Relaxed structures from a DFT study of SiHCl3 adsorbed on Ni/Si-terminated NiSi(111) precovered with 2.6 Si per nm²

They can include metastable forms and reference structures, such as a clean host or a free molecule. Learned potentials proposed many of the starting structures, and made any amorphous part.

A slab (Cl3HNi42Si52), relaxed in rev-vdW-DF2 with the first 51 atoms held:
98
Lattice="12.2077 0 0 -3.6401 9.4845 0 0 0 27.5" pbc="T T F"
Si 10.925 0.632 6
Si 5.643 3.794 6
Si 0.36 6.955 6
Ni 10.224 2.833 6.214
Ni 4.942 5.995 6.214
Ni -0.341 9.156 6.214
Si 5.426 0.475 6.349
Si 0.144 3.637 6.349
Si 7.069 6.798 6.349
Si 1.746 1.488 6.425
Si 8.671 4.65 6.425
Si 3.389 7.811 6.425
Ni 3.874 2.291 6.56
Ni -1.409 5.453 6.56
Ni 5.516 8.614 6.56
Si 8.455 1.331 6.774
Si 3.172 4.492 6.774
Si -2.11 7.654 6.774
Ni 6.365 2.25 7.511
Ni 1.083 5.412 7.511
Ni 8.008 8.573 7.511
Ni -0.119 1.743 7.78
Ni 6.806 4.905 7.78
Ni 1.523 8.066 7.78
Si 9.998 2.662 8.517
Si 4.716 5.824 8.517
Si -0.567 8.985 8.517
Ni 2.372 1.702 8.731
Ni 9.297 4.863 8.731
Ni 4.015 8.025 8.731
Si 6.102 0.357 8.942
Si 4.499 2.505 8.866
Si 0.82 3.518 8.942
Si -0.783 5.667 8.866
Si 7.745 6.68 8.942
Si 6.142 8.828 8.866
Ni 8.229 1.16 9.077
Ni 2.947 4.321 9.077
Ni -2.336 7.483 9.077
Si 0.603 0.2 9.291
Si 7.528 3.361 9.291
Si 2.246 6.522 9.291
Ni 10.721 1.119 10.028
Ni 5.438 4.28 10.028
Ni 0.156 7.441 10.028
Ni 4.236 0.612 10.296
Ni -1.046 3.773 10.296
Ni 5.879 6.934 10.296
Si 2.147 1.531 11.033
Si 9.072 4.692 11.033
Si 3.789 7.854 11.033
Ni 6.74 0.564 11.229
Ni 1.46 3.725 11.227
Ni 8.384 6.886 11.229
Si 8.872 1.35 11.423
Si 5.19 2.382 11.436
Si 3.592 4.514 11.432
Si -0.094 5.542 11.436
Si -1.691 7.673 11.432
Si 6.833 8.703 11.434
Ni 0.388 0.018 11.607
Ni 7.312 3.18 11.61
Ni 2.029 6.34 11.608
Si -0.308 2.229 11.79
Si 6.614 5.392 11.797
Si 1.331 8.552 11.795
Ni 9.788 3.143 12.545
Ni 4.501 6.311 12.559
Ni -0.78 9.469 12.553
Ni 3.333 2.548 12.809
Ni -1.951 5.709 12.809
Ni 4.974 8.873 12.809
Si 1.269 3.482 13.549
Si 6.559 0.325 13.552
Si 8.203 6.649 13.554
Ni 5.729 2.453 13.721
Ni 0.441 5.613 13.721
Ni 7.368 8.78 13.716
Si 9.597 1.18 14.003
Ni -0.438 1.804 13.987
Si 7.889 2.92 13.994
Si 4.321 4.337 14.026
Ni 6.494 4.965 13.995
Si 2.599 6.06 13.994
Si -0.966 7.5 14.026
Ni 1.211 8.123 13.992
Si -2.68 9.236 13.992
Si 4.203 0.848 14.338
Si -1.091 4.013 14.337
Si 5.847 7.174 14.342
Si 2.035 1.673 14.896
Si 8.949 4.843 14.916
Si 3.674 7.981 14.879
H -0.48 1.61 17
Cl 8.099 8.239 17.505
Cl 9.032 0.72 17.584
Si 11.058 0.647 17.898
Cl 11.452 1.114 19.848

A slab (Cl3HNi42Si52), relaxed in rev-vdW-DF2 with the first 51 atoms held:
98
Lattice="12.2077 0 0 -3.6401 9.4845 0 0 0 27.5" pbc="T T F"
Si 10.925 0.632 6
Si 5.643 3.794 6
Si 0.36 6.955 6
Ni 10.224 2.833 6.214
Ni 4.942 5.995 6.214
Ni -0.341 9.156 6.214
Si 5.426 0.475 6.349
Si 0.144 3.637 6.349
Si 7.069 6.798 6.349
Si 1.746 1.488 6.425
Si 8.671 4.65 6.425
Si 3.389 7.811 6.425
Ni 3.874 2.291 6.56
Ni -1.409 5.453 6.56
Ni 5.516 8.614 6.56
Si 8.455 1.331 6.774
Si 3.172 4.492 6.774
Si -2.11 7.654 6.774
Ni 6.365 2.25 7.511
Ni 1.083 5.412 7.511
Ni 8.008 8.573 7.511
Ni -0.119 1.743 7.78
Ni 6.806 4.905 7.78
Ni 1.523 8.066 7.78
Si 9.998 2.662 8.517
Si 4.716 5.824 8.517
Si -0.567 8.985 8.517
Ni 2.372 1.702 8.731
Ni 9.297 4.863 8.731
Ni 4.015 8.025 8.731
Si 6.102 0.357 8.942
Si 4.499 2.505 8.866
Si 0.82 3.518 8.942
Si -0.783 5.667 8.866
Si 7.745 6.68 8.942
Si 6.142 8.828 8.866
Ni 8.229 1.16 9.077
Ni 2.947 4.321 9.077
Ni -2.336 7.483 9.077
Si 0.603 0.2 9.291
Si 7.528 3.361 9.291
Si 2.246 6.522 9.291
Ni 10.721 1.119 10.028
Ni 5.438 4.28 10.028
Ni 0.156 7.441 10.028
Ni 4.236 0.612 10.296
Ni -1.046 3.773 10.296
Ni 5.879 6.934 10.296
Si 2.147 1.531 11.033
Si 9.072 4.692 11.033
Si 3.789 7.854 11.033
Ni 6.742 0.563 11.229
Ni 1.458 3.725 11.23
Ni 8.385 6.887 11.228
Si 8.874 1.349 11.432
Si 5.19 2.38 11.434
Si 3.589 4.512 11.423
Si -0.093 5.543 11.437
Si -1.691 7.675 11.432
Si 6.831 8.703 11.436
Ni 0.386 0.017 11.608
Ni 7.313 3.179 11.607
Ni 2.03 6.342 11.61
Si -0.311 2.229 11.795
Si 6.617 5.391 11.791
Si 1.331 8.554 11.796
Ni 4.506 6.305 12.545
Ni 9.785 3.146 12.553
Ni -0.782 9.473 12.558
Ni 3.332 2.55 12.809
Ni -1.95 5.71 12.809
Ni 4.973 8.87 12.81
Si 8.194 6.644 13.549
Si 6.56 0.327 13.554
Si 1.276 3.487 13.552
Ni 5.726 2.457 13.716
Ni 0.446 5.615 13.721
Ni 7.366 8.775 13.722
Si 9.599 1.177 14.026
Ni -0.432 1.8 13.993
Si 7.885 2.913 13.993
Si 4.315 4.342 14.002
Ni 6.487 4.965 13.988
Si 2.606 6.082 13.993
Si -0.962 7.498 14.026
Ni 1.211 8.127 13.995
Si -2.684 9.221 13.994
Si 4.204 0.851 14.341
Si -1.08 4.01 14.338
Si 5.834 7.175 14.337
Si 2.031 1.657 14.878
Si 8.959 4.835 14.896
Si 3.666 8.005 14.917
H 6.432 4.75 17.02
Cl 6.384 1.893 17.511
Cl 3.714 3.907 17.573
Si 5.735 3.796 17.907
Cl 6.115 4.246 19.862

A slab (Cl3HNi42Si52), relaxed in rev-vdW-DF2 with the first 51 atoms held:
98
Lattice="12.2077 0 0 -3.6401 9.4845 0 0 0 27.5" pbc="T T F"
Si 10.925 0.632 6
Si 5.643 3.794 6
Si 0.36 6.955 6
Ni 10.224 2.833 6.214
Ni 4.942 5.995 6.214
Ni -0.341 9.156 6.214
Si 5.426 0.475 6.349
Si 0.144 3.637 6.349
Si 7.069 6.798 6.349
Si 1.746 1.488 6.425
Si 8.671 4.65 6.425
Si 3.389 7.811 6.425
Ni 3.874 2.291 6.56
Ni -1.409 5.453 6.56
Ni 5.516 8.614 6.56
Si 8.455 1.331 6.774
Si 3.172 4.492 6.774
Si -2.11 7.654 6.774
Ni 6.365 2.25 7.511
Ni 1.083 5.412 7.511
Ni 8.008 8.573 7.511
Ni -0.119 1.743 7.78
Ni 6.806 4.905 7.78
Ni 1.523 8.066 7.78
Si 9.998 2.662 8.517
Si 4.716 5.824 8.517
Si -0.567 8.985 8.517
Ni 2.372 1.702 8.731
Ni 9.297 4.863 8.731
Ni 4.015 8.025 8.731
Si 6.102 0.357 8.942
Si 4.499 2.505 8.866
Si 0.82 3.518 8.942
Si -0.783 5.667 8.866
Si 7.745 6.68 8.942
Si 6.142 8.828 8.866
Ni 8.229 1.16 9.077
Ni 2.947 4.321 9.077
Ni -2.336 7.483 9.077
Si 0.603 0.2 9.291
Si 7.528 3.361 9.291
Si 2.246 6.522 9.291
Ni 10.721 1.119 10.028
Ni 5.438 4.28 10.028
Ni 0.156 7.441 10.028
Ni 4.236 0.612 10.296
Ni -1.046 3.773 10.296
Ni 5.879 6.934 10.296
Si 2.147 1.531 11.033
Si 9.072 4.692 11.033
Si 3.789 7.854 11.033
Ni 6.743 0.564 11.227
Ni 1.459 3.725 11.229
Ni 8.383 6.887 11.229
Si 8.875 1.352 11.432
Si 5.189 2.38 11.436
Si 3.591 4.511 11.432
Si -0.092 5.542 11.434
Si -1.693 7.673 11.423
Si 6.832 8.705 11.436
Ni 0.387 0.019 11.61
Ni 7.311 3.179 11.608
Ni 2.031 6.341 11.607
Si -0.311 2.231 11.796
Si 6.614 5.391 11.795
Si 1.335 8.552 11.79
Ni -0.777 9.466 12.545
Ni 9.784 3.15 12.558
Ni 4.503 6.308 12.553
Ni 3.332 2.547 12.81
Ni -1.95 5.711 12.809
Ni 4.976 8.871 12.809
Si 6.552 0.321 13.549
Si 1.278 3.488 13.554
Si 8.202 6.648 13.552
Ni 5.724 2.452 13.722
Ni 0.443 5.618 13.716
Ni 7.372 8.776 13.721
Si 9.604 1.175 14.026
Ni -0.431 1.804 13.995
Si 7.882 2.898 13.994
Si 4.317 4.338 14.026
Ni 6.494 4.961 13.992
Si 2.603 6.074 13.992
Si -0.968 7.503 14.003
Ni 1.205 8.126 13.987
Si -2.676 9.243 13.994
Si 4.192 0.852 14.337
Si -1.078 4.012 14.342
Si 5.847 7.171 14.338
Si 2.025 1.681 14.916
Si 8.956 4.819 14.879
Si 3.679 7.995 14.893
H 1.203 7.889 16.989
Cl 1.175 5.034 17.504
Cl -1.502 7.04 17.588
Si 0.523 6.938 17.894
Cl 0.932 7.406 19.84

A slab (Cl3HNi42Si52), relaxed in rev-vdW-DF2 with the first 51 atoms held:
98
Lattice="12.2077 0 0 -3.6401 9.4845 0 0 0 27.5" pbc="T T F"
Si 10.925 0.632 6
Si 5.643 3.794 6
Si 0.36 6.955 6
Ni 10.224 2.833 6.214
Ni 4.942 5.995 6.214
Ni -0.341 9.156 6.214
Si 5.426 0.475 6.349
Si 0.144 3.637 6.349
Si 7.069 6.798 6.349
Si 1.746 1.488 6.425
Si 8.671 4.65 6.425
Si 3.389 7.811 6.425
Ni 3.874 2.291 6.56
Ni -1.409 5.453 6.56
Ni 5.516 8.614 6.56
Si 8.455 1.331 6.774
Si 3.172 4.492 6.774
Si -2.11 7.654 6.774
Ni 6.365 2.25 7.511
Ni 1.083 5.412 7.511
Ni 8.008 8.573 7.511
Ni -0.119 1.743 7.78
Ni 6.806 4.905 7.78
Ni 1.523 8.066 7.78
Si 9.998 2.662 8.517
Si 4.716 5.824 8.517
Si -0.567 8.985 8.517
Ni 2.372 1.702 8.731
Ni 9.297 4.863 8.731
Ni 4.015 8.025 8.731
Si 6.102 0.357 8.942
Si 4.499 2.505 8.866
Si 0.82 3.518 8.942
Si -0.783 5.667 8.866
Si 7.745 6.68 8.942
Si 6.142 8.828 8.866
Ni 8.229 1.16 9.077
Ni 2.947 4.321 9.077
Ni -2.336 7.483 9.077
Si 0.603 0.2 9.291
Si 7.528 3.361 9.291
Si 2.246 6.522 9.291
Ni 10.721 1.119 10.028
Ni 5.438 4.28 10.028
Ni 0.156 7.441 10.028
Ni 4.236 0.612 10.296
Ni -1.046 3.773 10.296
Ni 5.879 6.934 10.296
Si 2.147 1.531 11.033
Si 9.072 4.692 11.033
Si 3.789 7.854 11.033
Ni 6.74 0.563 11.229
Ni 1.46 3.726 11.228
Ni 8.384 6.886 11.23
Si 8.872 1.348 11.423
Si 5.19 2.382 11.436
Si 3.592 4.513 11.431
Si -0.094 5.542 11.436
Si -1.691 7.674 11.432
Si 6.833 8.703 11.435
Ni 0.388 0.018 11.608
Ni 7.313 3.18 11.609
Ni 2.029 6.34 11.608
Si -0.307 2.229 11.788
Si 6.614 5.392 11.796
Si 1.331 8.552 11.795
Ni 9.789 3.141 12.541
Ni 4.501 6.31 12.557
Ni -0.781 9.47 12.555
Ni 3.334 2.549 12.807
Ni -1.952 5.709 12.809
Ni 4.975 8.872 12.81
Si 6.56 0.326 13.552
Si 1.269 3.482 13.55
Si 8.203 6.647 13.556
Ni 5.731 2.454 13.721
Ni 0.441 5.613 13.722
Ni 7.368 8.778 13.716
Si 9.599 1.181 14.005
Ni -0.436 1.802 13.982
Si 7.891 2.924 13.992
Si 4.321 4.336 14.026
Ni 6.493 4.965 13.995
Si 2.599 6.061 13.993
Si -0.966 7.5 14.026
Ni 1.211 8.123 13.993
Si -2.681 9.235 13.995
Si 4.205 0.849 14.338
Si -1.093 4.012 14.331
Si 5.845 7.173 14.34
Si 2.036 1.671 14.891
Si 8.95 4.846 14.925
Si 3.672 7.982 14.88
Cl 7.955 8.38 17.519
Cl 8.867 0.84 17.584
Cl -0.308 2.202 17.922
Si 10.748 0.565 18.345
H 10.657 0.394 19.807

A slab (Cl3HNi42Si52), relaxed in rev-vdW-DF2 with the first 51 atoms held:
98
Lattice="12.2077 0 0 -3.6401 9.4845 0 0 0 27.5" pbc="T T F"
Si 10.925 0.632 6
Si 5.643 3.794 6
Si 0.36 6.955 6
Ni 10.224 2.833 6.214
Ni 4.942 5.995 6.214
Ni -0.341 9.156 6.214
Si 5.426 0.475 6.349
Si 0.144 3.637 6.349
Si 7.069 6.798 6.349
Si 1.746 1.488 6.425
Si 8.671 4.65 6.425
Si 3.389 7.811 6.425
Ni 3.874 2.291 6.56
Ni -1.409 5.453 6.56
Ni 5.516 8.614 6.56
Si 8.455 1.331 6.774
Si 3.172 4.492 6.774
Si -2.11 7.654 6.774
Ni 6.365 2.25 7.511
Ni 1.083 5.412 7.511
Ni 8.008 8.573 7.511
Ni -0.119 1.743 7.78
Ni 6.806 4.905 7.78
Ni 1.523 8.066 7.78
Si 9.998 2.662 8.517
Si 4.716 5.824 8.517
Si -0.567 8.985 8.517
Ni 2.372 1.702 8.731
Ni 9.297 4.863 8.731
Ni 4.015 8.025 8.731
Si 6.102 0.357 8.942
Si 4.499 2.505 8.866
Si 0.82 3.518 8.942
Si -0.783 5.667 8.866
Si 7.745 6.68 8.942
Si 6.142 8.828 8.866
Ni 8.229 1.16 9.077
Ni 2.947 4.321 9.077
Ni -2.336 7.483 9.077
Si 0.603 0.2 9.291
Si 7.528 3.361 9.291
Si 2.246 6.522 9.291
Ni 10.721 1.119 10.028
Ni 5.438 4.28 10.028
Ni 0.156 7.441 10.028
Ni 4.236 0.612 10.296
Ni -1.046 3.773 10.296
Ni 5.879 6.934 10.296
Si 2.147 1.531 11.033
Si 9.072 4.692 11.033
Si 3.789 7.854 11.033
Ni 6.743 0.564 11.227
Ni 1.459 3.725 11.229
Ni 8.383 6.887 11.229
Si 8.875 1.352 11.432
Si 5.189 2.38 11.436
Si 3.591 4.511 11.432
Si -0.092 5.542 11.434
Si -1.693 7.673 11.423
Si 6.832 8.705 11.436
Ni 0.387 0.019 11.61
Ni 7.311 3.179 11.608
Ni 2.031 6.341 11.607
Si -0.312 2.231 11.797
Si 6.614 5.391 11.795
Si 1.335 8.552 11.79
Ni -0.777 9.466 12.545
Ni 9.784 3.15 12.559
Ni 4.503 6.308 12.553
Ni 3.331 2.547 12.809
Ni -1.951 5.711 12.809
Ni 4.976 8.871 12.809
Si 6.552 0.321 13.549
Si 1.278 3.488 13.554
Si 8.202 6.648 13.552
Ni 5.723 2.452 13.721
Ni 0.443 5.618 13.715
Ni 7.372 8.776 13.721
Si 9.604 1.175 14.026
Ni -0.431 1.804 13.995
Si 7.882 2.898 13.994
Si 4.317 4.338 14.026
Ni 6.494 4.961 13.992
Si 2.603 6.074 13.992
Si -0.968 7.503 14.003
Ni 1.205 8.126 13.987
Si -2.676 9.243 13.994
Si 4.192 0.851 14.337
Si -1.078 4.012 14.342
Si 5.846 7.171 14.338
Si 2.024 1.681 14.916
Si 8.956 4.819 14.878
Si 3.678 7.996 14.895
H 1.174 7.909 16.993
Cl 1.177 5.053 17.5
Cl -1.524 7.028 17.584
Si 0.503 6.948 17.894
Cl 0.901 7.415 19.842
